Relaxed crystal structures

EuRh3B (Pm-3m), relaxed in PBE:
{"group": "Pm-3m", "cell": {"a": 4.238}, "sites": [["Eu", "1a", 0, 0, 0], ["Rh", "3c", 0, 0.5, 0.5], ["B", "1b", 0.5, 0.5, 0.5]]}

EuW2B6 (Immm), relaxed in PBE:
{"group": "Immm", "cell": {"a": 7.076, "b": 8.574, "c": 3.14}, "sites": [["Eu", "2a", 0, 0, 0], ["W", "4h", 0, 0.3459, 0.5], ["B", "4f", 0.1672, 0.5, 0], ["B", "8n", 0.239, 0.3053, 0]]}

EuB2C2 (I4/mcm), relaxed in PBE:
{"group": "I4/mcm", "cell": {"a": 5.386, "c": 7.682}, "sites": [["Eu", "4a", 0, 0, 0.25], ["B", "8h", 0.3614, 0.8614, 0], ["C", "8h", 0.1601, 0.6601, 0]]}

EuB3C3 (Pm-3n), relaxed in PBE:
{"group": "Pm-3n", "cell": {"a": 4.854}, "sites": [["Eu", "2a", 0, 0, 0], ["B", "6c", 0.25, 0, 0.5], ["C", "6d", 0.25, 0.5, 0]]}
